Relaxed structures from a DFT study of Ge at the Σ3 (111)[1-10] symmetric tilt grain boundary in bcc Mo

They can include metastable forms and reference structures, such as a clean host or a free molecule. Learned potentials proposed many of the starting structures, and made any amorphous part.

A slab (1 Ge and 120 Mo atoms), relaxed in r2SCAN with the first 20 atoms held:
121
Lattice="8.9117 0 0 4.4559 7.7178 0 0 0 39.11" pbc="T T F"
Mo 5.629 3.098 18.113
Mo 10.085 3.098 18.113
Mo 7.857 6.957 18.113
Mo 12.313 6.957 18.113
Mo 1.177 0.522 18.783
Mo 5.633 0.522 18.783
Mo 3.405 4.381 18.783
Mo 7.861 4.381 18.783
Mo 3.335 1.945 20.019
Mo 7.791 1.945 20.019
Mo 5.563 5.804 20.019
Mo 10.019 5.804 20.019
Mo 1.04 0.786 21.205
Mo 5.496 0.786 21.205
Mo 3.268 4.644 21.205
Mo 7.724 4.644 21.205
Mo 5.498 3.351 21.928
Mo 9.954 3.351 21.928
Mo 7.726 7.21 21.928
Mo 12.182 7.21 21.928
Mo 3.406 1.804 6.501
Mo 7.862 1.804 6.501
Mo 5.634 5.663 6.501
Mo 10.089 5.663 6.501
Mo 5.634 3.095 7.222
Mo 10.09 3.095 7.222
Mo 7.862 6.954 7.222
Mo 12.318 6.954 7.222
Mo 1.178 0.521 7.931
Mo 5.634 0.521 7.931
Mo 3.406 4.38 7.931
Mo 7.862 4.38 7.932
Mo 3.406 1.808 8.953
Mo 7.862 1.808 8.953
Mo 5.634 5.667 8.953
Mo 10.09 5.667 8.953
Mo 5.634 3.094 9.84
Mo 10.09 3.094 9.84
Mo 7.862 6.953 9.84
Mo 12.318 6.953 9.84
Mo 1.178 0.522 10.788
Mo 5.634 0.522 10.788
Mo 3.406 4.381 10.788
Mo 7.862 4.381 10.788
Mo 3.406 1.809 11.69
Mo 7.862 1.809 11.69
Mo 5.634 5.668 11.69
Mo 10.09 5.668 11.69
Mo 5.634 3.092 12.614
Mo 10.09 3.092 12.614
Mo 7.862 6.951 12.614
Mo 12.318 6.951 12.614
Mo 1.179 0.519 13.509
Mo 5.635 0.519 13.509
Mo 3.407 4.378 13.509
Mo 7.862 4.378 13.509
Mo 3.407 1.803 14.42
Mo 7.863 1.803 14.42
Mo 5.635 5.662 14.42
Mo 10.091 5.662 14.42
Mo 5.635 3.091 15.319
Mo 10.091 3.091 15.319
Mo 7.863 6.95 15.319
Mo 12.319 6.95 15.32
Mo 1.176 0.526 16.22
Mo 5.632 0.526 16.22
Mo 3.404 4.385 16.22
Mo 7.86 4.384 16.22
Mo 3.407 1.802 17.153
Mo 7.863 1.803 17.153
Mo 5.635 5.661 17.153
Mo 10.091 5.661 17.153
Mo 3.266 2.073 22.867
Mo 7.722 2.074 22.865
Mo 5.494 5.932 22.866
Mo 9.95 5.932 22.866
Mo 1.041 0.781 23.796
Mo 5.499 0.781 23.796
Mo 3.27 4.641 23.796
Mo 7.725 4.641 23.795
Mo 5.494 3.359 24.685
Mo 9.949 3.359 24.685
Mo 7.722 7.217 24.685
Mo 12.178 7.218 24.686
Mo 3.266 2.071 25.576
Mo 7.722 2.072 25.584
Mo 5.495 5.929 25.584
Mo 9.949 5.929 25.584
Mo 1.034 0.781 26.5
Mo 5.499 0.781 26.5
Mo 3.267 4.649 26.499
Mo 7.723 4.642 26.497
Mo 5.495 3.358 27.41
Mo 9.951 3.358 27.41
Mo 7.723 7.216 27.412
Mo 12.179 7.217 27.413
Mo 3.267 2.072 28.3
Mo 7.723 2.069 28.335
Mo 5.492 5.932 28.336
Mo 9.953 5.933 28.336
Mo 1.025 0.776 29.251
Mo 5.508 0.776 29.251
Mo 7.723 4.643 29.26
Mo 3.267 4.658 29.251
Mo 5.499 3.359 30.151
Mo 9.947 3.359 30.151
Mo 7.723 7.21 30.151
Mo 12.179 7.215 30.201
Mo 3.268 2.068 30.944
Mo 7.723 2.067 31.158
Mo 5.492 5.927 31.159
Mo 9.954 5.927 31.158
Mo 1.059 0.794 31.93
Mo 5.476 0.794 31.93
Mo 3.267 4.62 31.933
Mo 7.723 4.642 31.881
Mo 5.501 3.355 32.643
Mo 9.945 3.356 32.643
Mo 7.723 7.204 32.642
Mo 12.179 7.214 32.66
Ge 3.266 2.07 33.55

A slab (1 Ge and 119 Mo atoms), relaxed in r2SCAN with the first 20 atoms held:
120
Lattice="8.9117 0 0 4.4559 7.7178 0 0 0 39.11" pbc="T T F"
Mo 5.629 3.098 18.113
Mo 10.085 3.098 18.113
Mo 7.857 6.957 18.113
Mo 12.313 6.957 18.113
Mo 1.177 0.522 18.783
Mo 5.633 0.522 18.783
Mo 3.405 4.381 18.783
Mo 7.861 4.381 18.783
Mo 3.335 1.945 20.019
Mo 7.791 1.945 20.019
Mo 5.563 5.804 20.019
Mo 10.019 5.804 20.019
Mo 1.04 0.786 21.205
Mo 5.496 0.786 21.205
Mo 3.268 4.644 21.205
Mo 7.724 4.644 21.205
Mo 5.498 3.351 21.928
Mo 9.954 3.351 21.928
Mo 7.726 7.21 21.928
Mo 12.182 7.21 21.928
Mo 3.35 1.776 6.529
Mo 7.917 1.775 6.528
Mo 5.633 5.726 6.533
Mo 10.089 5.666 6.499
Ge 5.634 3.09 7.085
Mo 10.089 3.098 7.224
Mo 7.863 6.952 7.224
Mo 12.316 6.952 7.224
Mo 1.177 0.523 7.902
Mo 5.634 0.501 7.962
Mo 3.39 4.389 7.958
Mo 7.877 4.389 7.958
Mo 3.442 1.829 8.966
Mo 7.826 1.829 8.966
Mo 5.634 5.63 8.969
Mo 10.09 5.668 8.953
Mo 5.634 3.096 9.928
Mo 10.09 3.092 9.852
Mo 7.858 6.957 9.853
Mo 12.321 6.957 9.854
Mo 1.178 0.524 10.758
Mo 5.634 0.517 10.792
Mo 3.4 4.386 10.791
Mo 7.868 4.386 10.791
Mo 3.398 1.806 11.709
Mo 7.87 1.806 11.709
Mo 5.634 5.678 11.71
Mo 10.09 5.669 11.686
Mo 5.634 3.094 12.603
Mo 10.09 3.087 12.616
Mo 7.855 6.956 12.615
Mo 12.325 6.956 12.615
Mo 1.179 0.521 13.519
Mo 5.634 0.52 13.519
Mo 3.406 4.379 13.519
Mo 7.863 4.379 13.519
Mo 3.412 1.808 14.418
Mo 7.857 1.807 14.418
Mo 5.635 5.658 14.419
Mo 10.09 5.664 14.417
Mo 5.635 3.092 15.341
Mo 10.091 3.09 15.329
Mo 7.862 6.952 15.328
Mo 12.319 6.952 15.328
Mo 1.176 0.526 16.218
Mo 5.632 0.523 16.222
Mo 3.402 4.386 16.222
Mo 7.862 4.386 16.222
Mo 3.405 1.801 17.164
Mo 7.864 1.801 17.164
Mo 5.635 5.663 17.163
Mo 10.091 5.661 17.159
Mo 3.266 2.074 22.865
Mo 7.722 2.074 22.865
Mo 5.494 5.933 22.865
Mo 9.95 5.933 22.865
Mo 1.042 0.783 23.8
Mo 5.498 0.783 23.799
Mo 3.27 4.642 23.8
Mo 7.726 4.641 23.799
Mo 5.494 3.36 24.684
Mo 9.95 3.36 24.684
Mo 7.722 7.219 24.684
Mo 12.177 7.219 24.684
Mo 3.266 2.072 25.587
Mo 7.722 2.072 25.587
Mo 5.494 5.931 25.587
Mo 9.95 5.931 25.587
Mo 1.039 0.784 26.493
Mo 5.495 0.785 26.493
Mo 3.267 4.643 26.493
Mo 7.723 4.643 26.493
Mo 5.495 3.359 27.41
Mo 9.951 3.359 27.41
Mo 7.723 7.218 27.41
Mo 12.179 7.218 27.41
Mo 3.266 2.073 28.323
Mo 7.723 2.073 28.323
Mo 5.495 5.932 28.324
Mo 9.95 5.932 28.323
Mo 1.039 0.784 29.259
Mo 5.495 0.784 29.259
Mo 3.267 4.643 29.259
Mo 7.723 4.643 29.259
Mo 5.495 3.358 30.151
Mo 9.951 3.358 30.151
Mo 7.723 7.217 30.151
Mo 12.179 7.217 30.152
Mo 3.267 2.069 31.158
Mo 7.723 2.069 31.158
Mo 5.495 5.927 31.158
Mo 9.951 5.928 31.158
Mo 1.039 0.784 31.881
Mo 5.495 0.784 31.881
Mo 3.267 4.643 31.881
Mo 7.723 4.643 31.881
Mo 5.495 3.352 32.605
Mo 9.951 3.352 32.605
Mo 7.723 7.211 32.605
Mo 12.179 7.211 32.605
